Relaxed surfaces of C3Ti6Hg2Pb (P63/mmc)

Miller indices refer to the conventional cell with roughly a = 3.1 Å, c = 42.0 Å. A slab's termination, or an adsorbate's site, needn't be the most stable one. Unless it was free, the lattice is the bulk crystal's, which may come from another functional.

A (0001) slab (6 C, 4 Hg, 2 Pb and 12 Ti atoms), relaxed in r2SCAN with the first 19 atoms held:
24
Lattice="3.146 0 0 -1.573 2.7245 0 0 0 54.274" pbc="T T F"
Hg 1.573 0.908 11.938
Ti 0 1.816 14.316
C 0 0 15.431
Ti 1.573 0.908 16.546
Hg 0 1.816 18.924
Ti 1.573 0.908 21.292
C 0 0 22.404
Ti 0 1.816 23.512
Pb 1.573 0.908 25.929
Ti 0 1.816 28.346
C 0 0 29.453
Ti 1.573 0.908 30.565
Hg 0 1.816 32.933
Ti 1.573 0.908 35.311
C 0 0 36.426
Ti 0 1.816 37.541
Hg 1.573 0.908 39.92
Ti 0 1.816 42.288
C 0 0 43.4
Ti 1.573 0.908 7.356
C 0 0 8.423
Ti 0 1.816 9.566
Ti 1.573 0.908 44.518
Pb 0 1.816 47.131

A (0001) slab with H added as an adsorbate (18 C, 1 H, 12 Hg, 6 Pb and 36 Ti atoms), relaxed in r2SCAN with the first 63 atoms held:
73
Lattice="0 5.4491 0 -4.719 2.7245 0 0 0 54.274" pbc="T T F"
Pb -3.146 1.816 5.893
Pb 0 1.816 5.893
Pb -1.573 4.541 5.893
Ti -1.573 0.908 8.506
Ti -3.146 3.633 8.506
Ti 0 3.633 8.506
C 0 0 9.624
C -1.573 2.725 9.624
C -3.146 5.449 9.624
Ti -3.146 1.816 10.736
Ti 0 1.816 10.736
Ti -1.573 4.541 10.736
Hg -1.573 0.908 13.105
Hg -3.146 3.633 13.105
Hg 0 3.633 13.105
Ti -3.146 1.816 15.483
Ti 0 1.816 15.483
Ti -1.573 4.541 15.483
C 0 0 16.598
C -1.573 2.725 16.598
C -3.146 5.449 16.598
Ti -1.573 0.908 17.713
Ti -3.146 3.633 17.713
Ti 0 3.633 17.713
Hg -3.146 1.816 20.091
Hg 0 1.816 20.091
Hg -1.573 4.541 20.091
Ti -1.573 0.908 22.459
Ti -3.146 3.633 22.459
Ti 0 3.633 22.459
C 0 0 23.571
C -1.573 2.725 23.571
C -3.146 5.449 23.571
Ti -3.146 1.816 24.679
Ti 0 1.816 24.679
Ti -1.573 4.541 24.679
Pb -1.573 0.908 27.096
Pb -3.146 3.633 27.096
Pb 0 3.633 27.096
Ti -3.146 1.816 29.512
Ti 0 1.816 29.512
Ti -1.573 4.541 29.512
C 0 0 30.62
C -1.573 2.725 30.62
C -3.146 5.449 30.62
Ti -1.573 0.908 31.732
Ti -3.146 3.633 31.732
Ti 0 3.633 31.732
Hg -3.146 1.816 34.1
Hg 0 1.816 34.1
Hg -1.573 4.541 34.1
Ti -1.573 0.908 36.478
Ti -3.146 3.633 36.478
Ti 0 3.633 36.478
C 0 0 37.593
C -1.573 2.725 37.593
C -3.146 5.449 37.593
Ti -3.146 1.816 38.708
Ti 0 1.816 38.708
Ti -1.573 4.541 38.708
Hg -1.573 0.908 41.086
Hg -3.146 3.633 41.086
Hg 0 3.633 41.086
Ti -3.146 1.816 43.436
Ti 0 1.816 43.487
Ti -1.573 4.541 43.487
C -0.002 0.001 44.599
C -1.571 2.726 44.599
C -3.146 5.447 44.599
Ti -1.63 0.941 45.677
Ti -3.146 3.568 45.676
Ti -4.663 6.39 45.676
H -3.148 1.818 46.666

A (0001) slab with H added as an adsorbate (18 C, 1 H, 12 Hg, 6 Pb and 36 Ti atoms), relaxed in r2SCAN with the first 63 atoms held:
73
Lattice="0 5.4491 0 -4.719 2.7245 0 0 0 54.274" pbc="T T F"
Pb -3.146 1.816 5.893
Pb 0 1.816 5.893
Pb -1.573 4.541 5.893
Ti -1.573 0.908 8.506
Ti -3.146 3.633 8.506
Ti 0 3.633 8.506
C 0 0 9.624
C -1.573 2.725 9.624
C -3.146 5.449 9.624
Ti -3.146 1.816 10.736
Ti 0 1.816 10.736
Ti -1.573 4.541 10.736
Hg -1.573 0.908 13.105
Hg -3.146 3.633 13.105
Hg 0 3.633 13.105
Ti -3.146 1.816 15.483
Ti 0 1.816 15.483
Ti -1.573 4.541 15.483
C 0 0 16.598
C -1.573 2.725 16.598
C -3.146 5.449 16.598
Ti -1.573 0.908 17.713
Ti -3.146 3.633 17.713
Ti 0 3.633 17.713
Hg -3.146 1.816 20.091
Hg 0 1.816 20.091
Hg -1.573 4.541 20.091
Ti -1.573 0.908 22.459
Ti -3.146 3.633 22.459
Ti 0 3.633 22.459
C 0 0 23.571
C -1.573 2.725 23.571
C -3.146 5.449 23.571
Ti -3.146 1.816 24.679
Ti 0 1.816 24.679
Ti -1.573 4.541 24.679
Pb -1.573 0.908 27.096
Pb -3.146 3.633 27.096
Pb 0 3.633 27.096
Ti -3.146 1.816 29.512
Ti 0 1.816 29.512
Ti -1.573 4.541 29.512
C 0 0 30.62
C -1.573 2.725 30.62
C -3.146 5.449 30.62
Ti -1.573 0.908 31.732
Ti -3.146 3.633 31.732
Ti 0 3.633 31.732
Hg -3.146 1.816 34.1
Hg 0 1.816 34.1
Hg -1.573 4.541 34.1
Ti -1.573 0.908 36.478
Ti -3.146 3.633 36.478
Ti 0 3.633 36.478
C 0 0 37.593
C -1.573 2.725 37.593
C -3.146 5.449 37.593
Ti -3.146 1.816 38.708
Ti 0 1.816 38.708
Ti -1.573 4.541 38.708
Hg -1.573 0.908 41.086
Hg -3.146 3.633 41.086
Hg 0 3.633 41.086
Ti -3.114 1.798 43.479
Ti 0 1.853 43.479
Ti -1.605 4.523 43.479
C 0 0 44.459
C -1.573 2.725 44.667
C -3.146 5.449 44.667
Ti -1.493 0.862 45.687
Ti -3.226 3.587 45.687
Ti 0 3.725 45.687
H 0 0 46.833
